Relaxed structures: F-43m HfPdSn(110) on I-42d CdSnAs2(110)

2 cells of HfPdSn(110) on 1 of CdSnAs2(110), with [1-12] along [1-11]; the film is strained by −2.9% and −4.9% in the plane and +3.1% along its normal. The learned potential PET-MAD placed the film on the substrate, for up to three pairs of terminations. DFT then relaxed up to 6 Å on each side of the interface, with the rest of the substrate held and the rest of the film rigid, and the same atoms of each slab alone.

The strained slab of F-43m HfPdSn(110) alone (20 Hf, 20 Pd and 20 Sn atoms), relaxed in r2SCAN+rVV10:
60
Lattice="7.3937 0 0 -2.3263 7.0182 0 0 0 34.56" pbc="T T F"
Sn 3.491 2.795 6.628
Sn -1.369 6.304 6.628
Pd 3.563 0.074 7.014
Pd 6.097 3.583 7.014
Hf 6.034 0.959 7.062
Hf 1.174 4.468 7.062
Pd 7.299 0.044 9.227
Hf 2.418 0.899 9.197
Pd 2.439 3.553 9.227
Hf 4.951 4.408 9.197
Sn -0.052 2.683 9.252
Sn 2.482 6.192 9.252
Pd 3.615 0.035 11.528
Hf 6.111 0.902 11.536
Sn 3.632 2.692 11.525
Pd 6.149 3.544 11.528
Hf 1.251 4.411 11.536
Sn -1.228 6.201 11.525
Pd 7.311 0.035 13.828
Hf 2.414 0.902 13.827
Sn -0.058 2.686 13.827
Pd 2.451 3.544 13.828
Hf 4.948 4.411 13.827
Sn 2.476 6.196 13.827
Pd 3.614 0.035 16.126
Hf 6.111 0.902 16.125
Sn 3.639 2.686 16.124
Pd 6.148 3.544 16.126
Hf 1.251 4.411 16.125
Sn -1.221 6.196 16.124
Pd 7.311 0.035 18.424
Hf 2.414 0.902 18.423
Sn -0.058 2.686 18.422
Pd 2.451 3.544 18.424
Hf 4.948 4.411 18.423
Sn 2.476 6.196 18.422
Pd 3.614 0.035 20.722
Hf 6.111 0.902 20.721
Sn 3.639 2.686 20.72
Pd 6.148 3.544 20.722
Hf 1.251 4.411 20.721
Sn -1.221 6.196 20.72
Pd 7.311 0.035 23.02
Hf 2.414 0.902 23.019
Sn -0.058 2.686 23.018
Pd 2.451 3.544 23.02
Hf 4.948 4.411 23.019
Sn 2.476 6.196 23.018
Pd 3.622 0.03 25.296
Sn 3.649 2.681 25.307
Pd 6.155 3.539 25.296
Sn -1.211 6.19 25.307
Hf 6.113 0.901 25.36
Hf 1.253 4.41 25.36
Hf 2.386 0.925 27.501
Hf 4.919 4.434 27.501
Pd 7.281 0.058 27.55
Pd 2.421 3.567 27.55
Sn -0.145 2.749 27.868
Sn 2.389 6.259 27.868
